Relaxed structures from a DFT study of AlEt3 adsorbed on hydroxylated wurtzite ZnO(10-10), with 3.0 terminal OH, 3.0 bridging OH and 3.0 H2O per nm²

They can include metastable forms and reference structures, such as a clean host or a free molecule. Learned potentials proposed many of the starting structures, and made any amorphous part.

A slab (AlC6H47O80Zn64), relaxed in r2SCAN+rVV10 with the first 88 atoms held:
198
Lattice="12.9027 0 0 0 10.3924 0 0 0 35" pbc="T T F"
H 1.854 4.167 5.003
H 8.318 4.17 5.008
H 1.847 9.373 5
H 8.319 9.37 5.009
H 6.069 4.037 5.57
H 12.515 4.037 5.569
H 6.075 9.238 5.571
H 12.517 9.236 5.568
O 1.286 4.003 5.761
O 5.088 4.026 5.765
O 7.744 4.007 5.762
O 11.533 4.026 5.764
O 1.282 9.206 5.76
O 5.092 9.226 5.764
O 7.747 9.205 5.763
O 11.533 9.224 5.76
H 4.942 3.122 6.176
H 11.389 3.121 6.174
H 4.946 8.321 6.171
H 11.388 8.32 6.169
H 1.544 2.453 6.562
H 7.999 2.456 6.565
H 1.546 7.647 6.561
H 8.002 7.651 6.565
O 4.84 1.925 7.349
O 11.291 1.925 7.347
Zn 1.596 5.087 7.326
Zn 8.048 5.091 7.327
O 4.841 7.121 7.347
O 11.292 7.121 7.347
Zn 1.595 10.286 7.326
Zn 8.048 10.287 7.33
Zn 4.858 0.016 7.388
Zn 11.307 0.016 7.384
O 1.598 1.899 7.387
O 8.049 1.902 7.389
Zn 4.857 5.213 7.388
Zn 11.308 5.212 7.388
O 1.599 7.095 7.386
O 8.051 7.097 7.39
Zn 3.285 2.573 8.286
Zn 6.37 2.577 8.334
Zn 9.738 2.574 8.288
Zn 12.822 2.575 8.333
O 3.223 4.545 8.29
O 9.675 4.546 8.292
Zn 3.287 7.769 8.285
Zn 6.372 7.772 8.333
Zn 9.739 7.77 8.288
Zn 12.823 7.772 8.332
O 3.223 9.742 8.289
O 9.676 9.742 8.292
O 0.008 4.541 8.365
O 6.46 4.542 8.366
O 0.007 9.737 8.365
O 6.46 9.737 8.367
O 3.217 1.942 10.145
O 9.669 1.943 10.146
O 3.217 7.139 10.144
O 9.669 7.139 10.147
O 0 1.941 10.18
O 6.451 1.942 10.181
Zn 0.002 5.164 10.217
Zn 3.221 5.161 10.169
Zn 6.453 5.164 10.218
Zn 9.673 5.161 10.171
O 0 7.138 10.18
O 6.451 7.138 10.181
Zn 0.001 10.359 10.217
Zn 3.221 10.357 10.169
Zn 6.452 10.36 10.218
Zn 9.673 10.357 10.171
Zn 1.617 2.58 11.08
Zn 4.825 2.575 11.082
Zn 8.068 2.58 11.08
Zn 11.278 2.576 11.082
O 1.624 4.546 11.136
O 4.824 4.545 11.131
O 8.075 4.546 11.136
O 11.277 4.545 11.132
Zn 1.617 7.777 11.079
Zn 4.826 7.771 11.081
Zn 8.068 7.777 11.08
Zn 11.279 7.772 11.082
O 1.623 9.742 11.136
O 4.824 9.74 11.131
O 8.075 9.743 11.136
O 11.276 9.74 11.132
O 1.597 1.965 12.953
O 4.841 1.96 12.956
O 8.05 1.967 12.953
O 11.296 1.962 12.959
Zn 1.608 5.191 12.987
Zn 4.838 5.181 12.985
Zn 8.058 5.191 12.983
Zn 11.295 5.196 12.977
O 1.587 7.159 12.956
O 4.837 7.152 12.95
O 8.057 7.158 12.951
O 11.297 7.164 12.963
Zn 1.613 10.387 12.989
Zn 4.84 10.379 12.984
Zn 8.053 10.39 12.985
Zn 11.296 10.38 12.985
Zn 0.001 2.571 13.921
Zn 3.218 2.583 13.883
Zn 6.445 2.577 13.921
Zn 9.668 2.574 13.876
O 3.216 4.556 13.903
O 6.457 4.554 13.918
O 9.683 4.551 13.902
O 12.894 4.554 13.936
Zn 3.214 7.776 13.88
Zn 6.446 7.775 13.904
Zn 9.67 7.795 13.879
Zn 12.9 7.789 13.936
O 3.223 9.748 13.897
O 0.006 9.764 13.93
O 6.454 9.752 13.922
O 9.669 9.765 13.897
O 3.205 1.953 15.724
O 9.663 1.974 15.733
Zn 9.657 5.231 15.707
O 3.207 7.148 15.72
O 9.653 7.168 15.726
Zn 3.309 10.382 15.747
Zn 9.741 10.385 15.747
O 6.448 1.953 15.792
O 12.896 1.975 15.807
Zn 0.021 5.229 15.755
Zn 3.308 5.186 15.757
Zn 6.379 5.181 15.779
O 6.443 7.151 15.768
O 12.894 7.172 15.819
Zn 6.381 10.375 15.785
Zn 12.851 10.373 15.8
Zn 11.267 2.522 16.73
Zn 4.813 2.614 16.71
O 1.615 4.499 16.693
O 4.84 4.519 16.72
O 8.072 4.494 16.684
O 11.281 4.518 16.708
Zn 4.818 7.813 16.701
O 1.638 9.706 16.678
O 4.837 9.721 16.724
O 8.069 9.71 16.695
O 11.278 9.745 16.706
Zn 1.632 2.503 16.791
Zn 8.057 2.498 16.782
Zn 1.636 7.705 16.804
Zn 8.047 7.717 16.763
Zn 11.257 7.833 16.771
H 1.711 5.093 17.507
H 8.079 5.084 17.504
H 11.228 5.075 17.529
H 1.677 10.248 17.514
H 8.123 10.26 17.525
H 4.732 0.524 17.923
H 4.797 5.734 17.927
H 11.178 0.496 17.961
O 8.257 6.516 18.248
O 1.929 1.394 18.325
O 4.581 1.43 18.322
O 8.393 1.405 18.326
O 2.019 6.507 18.267
O 4.633 6.637 18.32
O 10.915 6.66 18.301
O 11.025 1.405 18.358
H 9.923 6.599 18.392
H 3.6 1.435 18.525
H 10.037 1.416 18.549
H 3.643 6.615 18.499
H 0.378 8.585 18.617
H 1.462 6.631 19.043
H 1.364 1.532 19.091
H 7.85 1.548 19.107
H 7.808 6.722 19.073
H 9.249 8.81 19.452
H 0.268 4.928 19.559
C 12.867 8.595 19.64
H 12.217 9.482 19.639
H 10.73 4.146 19.699
Al 11.666 7.016 19.978
C 12.508 5.245 20.38
H 1.722 9.7 20.415
C 9.422 8.835 20.538
C 11.415 4.176 20.558
C 1.106 8.822 20.642
H 11.808 3.16 20.677
H 1.788 7.968 20.702
H 10.07 9.697 20.719
H 9.329 6.72 21.013
C 10.067 7.535 21.047
H 8.456 9.06 21.006
H 0.247 5.252 21.27
H 10.794 4.388 21.432
H 0.709 8.964 21.651
H 10.3 7.649 22.113

A slab (AlC6H47O80Zn64), relaxed in r2SCAN+rVV10 with the first 88 atoms held:
198
Lattice="12.9027 0 0 0 10.3924 0 0 0 35" pbc="T T F"
H 1.854 4.167 5.003
H 8.318 4.17 5.008
H 1.847 9.373 5
H 8.319 9.37 5.009
H 6.069 4.037 5.57
H 12.515 4.037 5.569
H 6.075 9.238 5.571
H 12.517 9.236 5.568
O 1.286 4.003 5.761
O 5.088 4.026 5.765
O 7.744 4.007 5.762
O 11.533 4.026 5.764
O 1.282 9.206 5.76
O 5.092 9.226 5.764
O 7.747 9.205 5.763
O 11.533 9.224 5.76
H 4.942 3.122 6.176
H 11.389 3.121 6.174
H 4.946 8.321 6.171
H 11.388 8.32 6.169
H 1.544 2.453 6.562
H 7.999 2.456 6.565
H 1.546 7.647 6.561
H 8.002 7.651 6.565
O 4.84 1.925 7.349
O 11.291 1.925 7.347
Zn 1.596 5.087 7.326
Zn 8.048 5.091 7.327
O 4.841 7.121 7.347
O 11.292 7.121 7.347
Zn 1.595 10.286 7.326
Zn 8.048 10.287 7.33
Zn 4.858 0.016 7.388
Zn 11.307 0.016 7.384
O 1.598 1.899 7.387
O 8.049 1.902 7.389
Zn 4.857 5.213 7.388
Zn 11.308 5.212 7.388
O 1.599 7.095 7.386
O 8.051 7.097 7.39
Zn 3.285 2.573 8.286
Zn 6.37 2.577 8.334
Zn 9.738 2.574 8.288
Zn 12.822 2.575 8.333
O 3.223 4.545 8.29
O 9.675 4.546 8.292
Zn 3.287 7.769 8.285
Zn 6.372 7.772 8.333
Zn 9.739 7.77 8.288
Zn 12.823 7.772 8.332
O 3.223 9.742 8.289
O 9.676 9.742 8.292
O 0.008 4.541 8.365
O 6.46 4.542 8.366
O 0.007 9.737 8.365
O 6.46 9.737 8.367
O 3.217 1.942 10.145
O 9.669 1.943 10.146
O 3.217 7.139 10.144
O 9.669 7.139 10.147
O 0 1.941 10.18
O 6.451 1.942 10.181
Zn 0.002 5.164 10.217
Zn 3.221 5.161 10.169
Zn 6.453 5.164 10.218
Zn 9.673 5.161 10.171
O 0 7.138 10.18
O 6.451 7.138 10.181
Zn 0.001 10.359 10.217
Zn 3.221 10.357 10.169
Zn 6.452 10.36 10.218
Zn 9.673 10.357 10.171
Zn 1.617 2.58 11.08
Zn 4.825 2.575 11.082
Zn 8.068 2.58 11.08
Zn 11.278 2.576 11.082
O 1.624 4.546 11.136
O 4.824 4.545 11.131
O 8.075 4.546 11.136
O 11.277 4.545 11.132
Zn 1.617 7.777 11.079
Zn 4.826 7.771 11.081
Zn 8.068 7.777 11.08
Zn 11.279 7.772 11.082
O 1.623 9.742 11.136
O 4.824 9.74 11.131
O 8.075 9.743 11.136
O 11.276 9.74 11.132
O 11.289 1.958 12.949
O 1.61 1.965 12.952
O 4.847 1.968 12.966
O 8.034 1.965 12.959
Zn 1.607 5.194 12.987
Zn 4.847 5.183 12.986
Zn 8.058 5.19 12.991
Zn 11.288 5.186 12.985
O 1.599 7.162 12.951
O 4.846 7.157 12.958
O 8.047 7.16 12.952
O 11.291 7.157 12.956
Zn 1.607 10.391 12.979
Zn 4.845 10.39 12.976
Zn 8.061 10.389 12.986
Zn 11.292 10.38 12.983
Zn 3.222 2.603 13.883
Zn 6.445 2.591 13.949
Zn 9.664 2.586 13.874
Zn 12.898 2.584 13.897
O 0.003 4.561 13.919
O 3.222 4.572 13.906
O 6.454 4.567 13.943
O 9.67 4.558 13.902
Zn 3.218 7.768 13.875
Zn 6.453 7.765 13.923
Zn 9.667 7.779 13.884
Zn 12.897 7.775 13.915
O 3.229 9.745 13.893
O 6.446 9.749 13.932
O 0.009 9.752 13.914
O 9.672 9.752 13.894
Zn 3.201 0.047 15.692
Zn 9.778 0.002 15.742
O 3.2 1.983 15.734
O 9.664 1.962 15.714
O 9.653 7.149 15.725
O 3.211 7.16 15.73
Zn 6.477 0.034 15.752
O 6.44 1.977 15.837
O 12.895 1.959 15.759
Zn 3.304 5.179 15.762
Zn 6.389 5.168 15.817
Zn 9.747 5.186 15.755
Zn 12.828 5.187 15.78
O 6.449 7.162 15.806
O 12.899 7.157 15.788
Zn 12.835 10.383 15.774
Zn 11.273 2.625 16.697
O 1.614 4.525 16.696
O 4.829 4.53 16.745
O 8.078 4.507 16.709
O 11.286 4.532 16.723
Zn 4.82 7.722 16.719
Zn 11.261 7.815 16.705
O 1.625 9.703 16.685
O 4.822 9.706 16.66
O 8.09 9.705 16.663
O 11.299 9.72 16.714
Zn 1.588 2.531 16.758
Zn 8.094 2.507 16.809
Zn 4.8 2.615 16.811
Zn 1.609 7.701 16.769
Zn 8.082 7.71 16.794
H 1.657 5.075 17.524
H 8.121 5.056 17.54
H 1.629 10.289 17.503
H 4.752 10.251 17.49
H 8.191 10.287 17.483
H 11.274 0.544 17.921
H 11.178 5.73 17.924
H 4.716 5.732 18.013
O 8.52 1.321 18.262
O 1.784 1.359 18.265
O 4.423 1.374 18.293
O 11.114 1.447 18.315
O 1.924 6.622 18.33
O 8.376 6.609 18.334
O 11.029 6.636 18.321
H 3.432 1.371 18.421
O 4.541 6.65 18.363
H 10.121 1.425 18.493
H 10.046 6.646 18.523
H 3.548 6.654 18.538
H 6.677 3.212 18.849
H 6.718 9.693 18.785
H 7.958 1.431 19.038
H 1.271 1.524 19.062
H 1.383 6.8 19.105
H 7.834 6.805 19.104
C 6.267 9.866 19.773
Al 5.329 1.246 19.919
C 6.39 2.959 19.887
H 4.556 4.155 19.879
H 5.476 9.103 19.85
H 5.979 5.094 20.318
H 2.67 10.064 20.282
H 7.337 2.954 20.444
C 5.512 4.107 20.414
H 7.743 8.59 20.831
H 8.16 10.295 20.791
C 7.317 9.599 20.861
H 3.206 2.058 21.105
C 3.88 1.206 21.279
C 3.068 10.294 21.278
H 5.267 3.962 21.468
H 3.688 9.441 21.566
H 6.889 9.728 21.859
H 2.214 10.314 21.964
H 4.28 1.377 22.287

A slab (AlC6H47O80Zn64), relaxed in r2SCAN+rVV10 with the first 88 atoms held:
198
Lattice="12.9027 0 0 0 10.3924 0 0 0 35" pbc="T T F"
H 1.854 4.167 5.003
H 8.318 4.17 5.008
H 1.847 9.373 5
H 8.319 9.37 5.009
H 6.069 4.037 5.57
H 12.515 4.037 5.569
H 6.075 9.238 5.571
H 12.517 9.236 5.568
O 1.286 4.003 5.761
O 5.088 4.026 5.765
O 7.744 4.007 5.762
O 11.533 4.026 5.764
O 1.282 9.206 5.76
O 5.092 9.226 5.764
O 7.747 9.205 5.763
O 11.533 9.224 5.76
H 4.942 3.122 6.176
H 11.389 3.121 6.174
H 4.946 8.321 6.171
H 11.388 8.32 6.169
H 1.544 2.453 6.562
H 7.999 2.456 6.565
H 1.546 7.647 6.561
H 8.002 7.651 6.565
O 4.84 1.925 7.349
O 11.291 1.925 7.347
Zn 1.596 5.087 7.326
Zn 8.048 5.091 7.327
O 4.841 7.121 7.347
O 11.292 7.121 7.347
Zn 1.595 10.286 7.326
Zn 8.048 10.287 7.33
Zn 4.858 0.016 7.388
Zn 11.307 0.016 7.384
O 1.598 1.899 7.387
O 8.049 1.902 7.389
Zn 4.857 5.213 7.388
Zn 11.308 5.212 7.388
O 1.599 7.095 7.386
O 8.051 7.097 7.39
Zn 3.285 2.573 8.286
Zn 6.37 2.577 8.334
Zn 9.738 2.574 8.288
Zn 12.822 2.575 8.333
O 3.223 4.545 8.29
O 9.675 4.546 8.292
Zn 3.287 7.769 8.285
Zn 6.372 7.772 8.333
Zn 9.739 7.77 8.288
Zn 12.823 7.772 8.332
O 3.223 9.742 8.289
O 9.676 9.742 8.292
O 0.008 4.541 8.365
O 6.46 4.542 8.366
O 0.007 9.737 8.365
O 6.46 9.737 8.367
O 3.217 1.942 10.145
O 9.669 1.943 10.146
O 3.217 7.139 10.144
O 9.669 7.139 10.147
O 0 1.941 10.18
O 6.451 1.942 10.181
Zn 0.002 5.164 10.217
Zn 3.221 5.161 10.169
Zn 6.453 5.164 10.218
Zn 9.673 5.161 10.171
O 0 7.138 10.18
O 6.451 7.138 10.181
Zn 0.001 10.359 10.217
Zn 3.221 10.357 10.169
Zn 6.452 10.36 10.218
Zn 9.673 10.357 10.171
Zn 1.617 2.58 11.08
Zn 4.825 2.575 11.082
Zn 8.068 2.58 11.08
Zn 11.278 2.576 11.082
O 1.624 4.546 11.136
O 4.824 4.545 11.131
O 8.075 4.546 11.136
O 11.277 4.545 11.132
Zn 1.617 7.777 11.079
Zn 4.826 7.771 11.081
Zn 8.068 7.777 11.08
Zn 11.279 7.772 11.082
O 1.623 9.742 11.136
O 4.824 9.74 11.131
O 8.075 9.743 11.136
O 11.276 9.74 11.132
O 8.046 7.156 12.944
O 11.288 7.153 12.946
O 1.61 1.963 12.953
O 4.834 1.958 12.957
O 8.048 1.964 12.951
O 11.293 1.961 12.954
Zn 1.618 5.193 12.989
Zn 4.831 5.186 12.986
Zn 8.058 5.19 12.985
Zn 11.292 5.182 12.981
O 1.621 7.162 12.96
O 4.824 7.16 12.971
Zn 1.624 10.385 12.992
Zn 4.83 10.374 12.989
Zn 8.062 10.389 12.986
Zn 11.291 10.383 12.982
Zn 0.002 2.572 13.908
Zn 3.22 2.596 13.888
Zn 6.445 2.573 13.914
Zn 9.667 2.579 13.875
O 0.007 4.549 13.908
O 3.22 4.575 13.942
O 6.449 4.55 13.911
O 9.672 4.551 13.892
Zn 3.217 7.764 13.942
Zn 6.449 7.785 13.902
Zn 9.663 7.783 13.862
Zn 12.901 7.79 13.875
O 3.222 9.738 13.925
O 0.006 9.765 13.918
O 6.455 9.761 13.917
O 9.673 9.754 13.902
O 3.215 1.97 15.733
O 9.659 1.963 15.723
Zn 9.742 5.184 15.734
O 9.655 7.145 15.701
O 12.881 7.155 15.73
Zn 3.308 0.003 15.769
Zn 6.402 0 15.778
Zn 9.749 -0.001 15.751
O 6.45 1.972 15.794
O 12.895 1.969 15.787
Zn 3.298 5.186 15.803
Zn 6.404 5.183 15.761
Zn 12.826 5.19 15.751
O 3.197 7.156 15.838
O 6.464 7.153 15.763
Zn 12.834 10.39 15.781
Zn 11.255 7.833 16.64
Zn 4.822 2.622 16.725
Zn 11.265 2.626 16.704
O 1.598 4.506 16.706
O 4.857 4.538 16.736
O 8.074 4.516 16.692
O 11.285 4.539 16.713
Zn 4.859 7.837 16.721
O 1.616 9.724 16.687
O 4.857 9.739 16.714
O 8.076 9.7 16.69
O 11.286 9.734 16.72
Zn 1.615 2.484 16.771
Zn 8.073 2.51 16.772
Zn 1.565 7.731 16.757
Zn 8.075 7.691 16.763
H 8.145 5.085 17.508
H 1.663 10.255 17.529
H 8.124 10.252 17.516
H 1.541 4.962 17.568
H 5 5.654 17.849
H 11.189 5.693 17.814
H 4.74 0.538 17.95
H 11.192 0.546 17.937
O 1.937 1.413 18.324
O 4.58 1.444 18.337
O 8.382 1.413 18.321
O 11.032 1.453 18.324
O 5.132 6.57 18.277
O 8.463 6.614 18.311
O 11.107 6.604 18.258
O 1.097 6.775 18.4
H 3.592 1.446 18.524
H 10.049 1.454 18.518
H 10.141 6.65 18.523
H 0.138 6.78 18.559
H 3.538 8.683 18.636
H 4.467 6.651 18.98
H 7.858 6.734 19.048
H 1.428 1.618 19.113
H 7.826 1.57 19.089
H 3.347 4.777 19.105
C 3.176 8.554 19.669
H 2.442 9.368 19.772
H 1.077 4.006 19.938
Al 2.055 6.915 19.997
C 2.964 5.119 20.08
H 12.335 8.594 20.147
H 4.804 9.807 20.482
H 2.395 3.06 20.641
C 1.962 4.066 20.586
H 5.129 8.079 20.563
C 4.335 8.83 20.639
H 3.843 5.108 20.739
C 12.78 8.535 21.148
H 0.534 9.405 21.249
H 12.84 6.382 21.341
C 0.647 7.221 21.358
H 1.59 4.314 21.582
H 3.988 8.805 21.676
H 11.961 8.672 21.862
H 1.066 7.208 22.372

A slab (AlC6H47O80Zn64), relaxed in r2SCAN+rVV10 with the first 88 atoms held:
198
Lattice="12.9027 0 0 0 10.3924 0 0 0 35" pbc="T T F"
H 1.854 4.167 5.003
H 8.318 4.17 5.008
H 1.847 9.373 5
H 8.319 9.37 5.009
H 6.069 4.037 5.57
H 12.515 4.037 5.569
H 6.075 9.238 5.571
H 12.517 9.236 5.568
O 1.286 4.003 5.761
O 5.088 4.026 5.765
O 7.744 4.007 5.762
O 11.533 4.026 5.764
O 1.282 9.206 5.76
O 5.092 9.226 5.764
O 7.747 9.205 5.763
O 11.533 9.224 5.76
H 4.942 3.122 6.176
H 11.389 3.121 6.174
H 4.946 8.321 6.171
H 11.388 8.32 6.169
H 1.544 2.453 6.562
H 7.999 2.456 6.565
H 1.546 7.647 6.561
H 8.002 7.651 6.565
O 4.84 1.925 7.349
O 11.291 1.925 7.347
Zn 1.596 5.087 7.326
Zn 8.048 5.091 7.327
O 4.841 7.121 7.347
O 11.292 7.121 7.347
Zn 1.595 10.286 7.326
Zn 8.048 10.287 7.33
Zn 4.858 0.016 7.388
Zn 11.307 0.016 7.384
O 1.598 1.899 7.387
O 8.049 1.902 7.389
Zn 4.857 5.213 7.388
Zn 11.308 5.212 7.388
O 1.599 7.095 7.386
O 8.051 7.097 7.39
Zn 3.285 2.573 8.286
Zn 6.37 2.577 8.334
Zn 9.738 2.574 8.288
Zn 12.822 2.575 8.333
O 3.223 4.545 8.29
O 9.675 4.546 8.292
Zn 3.287 7.769 8.285
Zn 6.372 7.772 8.333
Zn 9.739 7.77 8.288
Zn 12.823 7.772 8.332
O 3.223 9.742 8.289
O 9.676 9.742 8.292
O 0.008 4.541 8.365
O 6.46 4.542 8.366
O 0.007 9.737 8.365
O 6.46 9.737 8.367
O 3.217 1.942 10.145
O 9.669 1.943 10.146
O 3.217 7.139 10.144
O 9.669 7.139 10.147
O 0 1.941 10.18
O 6.451 1.942 10.181
Zn 0.002 5.164 10.217
Zn 3.221 5.161 10.169
Zn 6.453 5.164 10.218
Zn 9.673 5.161 10.171
O 0 7.138 10.18
O 6.451 7.138 10.181
Zn 0.001 10.359 10.217
Zn 3.221 10.357 10.169
Zn 6.452 10.36 10.218
Zn 9.673 10.357 10.171
Zn 1.617 2.58 11.08
Zn 4.825 2.575 11.082
Zn 8.068 2.58 11.08
Zn 11.278 2.576 11.082
O 1.624 4.546 11.136
O 4.824 4.545 11.131
O 8.075 4.546 11.136
O 11.277 4.545 11.132
Zn 1.617 7.777 11.079
Zn 4.826 7.771 11.081
Zn 8.068 7.777 11.08
Zn 11.279 7.772 11.082
O 1.623 9.742 11.136
O 4.824 9.74 11.131
O 8.075 9.743 11.136
O 11.276 9.74 11.132
O 8.045 7.158 12.945
O 11.29 7.154 12.949
O 1.607 1.962 12.954
O 4.837 1.959 12.957
O 8.047 1.966 12.953
O 11.291 1.961 12.954
Zn 1.614 5.19 12.989
Zn 4.836 5.186 12.985
Zn 8.06 5.191 12.985
Zn 11.291 5.183 12.981
O 1.617 7.159 12.959
O 4.827 7.161 12.971
Zn 1.62 10.384 12.991
Zn 4.832 10.377 12.987
Zn 8.058 10.391 12.987
Zn 11.289 10.383 12.982
Zn -0.001 2.572 13.91
Zn 3.22 2.593 13.885
Zn 6.445 2.577 13.918
Zn 9.667 2.582 13.877
O 0.004 4.55 13.91
O 3.221 4.571 13.929
O 6.453 4.555 13.915
O 9.672 4.554 13.897
Zn 0 7.785 13.886
Zn 3.214 7.765 13.932
Zn 6.45 7.787 13.905
Zn 9.663 7.785 13.863
O 3.223 9.737 13.918
O 0.003 9.759 13.913
O 6.452 9.764 13.925
O 9.67 9.756 13.902
Zn 9.745 0.006 15.748
O 3.222 1.965 15.729
O 9.658 1.968 15.727
Zn 9.747 5.186 15.74
O 9.653 7.148 15.703
O 12.89 7.153 15.747
Zn 6.393 0.004 15.786
O 6.447 1.976 15.799
O 12.89 1.96 15.785
Zn 3.301 5.18 15.787
Zn 6.411 5.194 15.765
Zn 12.823 5.188 15.758
O 3.198 7.15 15.824
O 6.463 7.165 15.773
Zn 3.302 10.391 15.761
Zn 12.834 10.382 15.776
Zn 11.256 7.837 16.637
Zn 4.819 2.64 16.722
Zn 11.268 2.63 16.709
O 1.598 4.479 16.668
O 8.077 4.521 16.697
O 11.285 4.542 16.725
O 4.863 4.555 16.725
Zn 4.848 7.844 16.706
O 1.614 9.702 16.67
O 4.844 9.744 16.729
O 8.071 9.709 16.694
O 11.28 9.737 16.717
Zn 1.617 2.466 16.766
Zn 8.072 2.515 16.774
Zn 1.581 7.712 16.773
Zn 8.078 7.701 16.768
H 8.147 5.089 17.514
H 1.659 10.257 17.504
H 8.122 10.264 17.519
H 1.58 4.887 17.554
H 11.204 5.718 17.84
H 11.184 0.542 17.92
H 4.736 0.551 17.937
H 4.926 5.696 17.883
O 1.906 1.338 18.292
O 8.379 1.419 18.326
O 11.036 1.446 18.323
O 4.577 1.456 18.333
O 5.027 6.615 18.296
O 8.46 6.621 18.316
O 11.114 6.632 18.268
O 1.18 6.757 18.436
H 3.595 1.454 18.523
H 10.055 1.456 18.522
H 10.146 6.667 18.527
H 0.225 6.806 18.603
H 3.484 4.355 18.685
H 3.369 8.96 18.826
H 4.404 6.687 19.044
H 1.377 1.519 19.074
H 7.822 1.583 19.092
H 7.863 6.741 19.06
H 2.094 3.682 19.488
C 2.89 4.431 19.605
H 12.269 4.548 19.809
H 1.946 9.249 19.81
C 3.009 8.996 19.863
Al 1.998 6.176 20.023
H 3.519 9.844 20.333
C 3.229 7.665 20.595
H 4.185 3.005 20.692
H 4.307 7.472 20.693
C 3.774 4.014 20.795
C 12.539 4.609 20.871
H 4.622 4.695 20.918
H 0.227 3.714 21.092
H 12.653 6.755 21.12
C 0.423 5.888 21.197
H 11.604 4.519 21.435
H 2.919 7.792 21.642
H 3.213 4.042 21.734
H 0.719 5.866 22.254
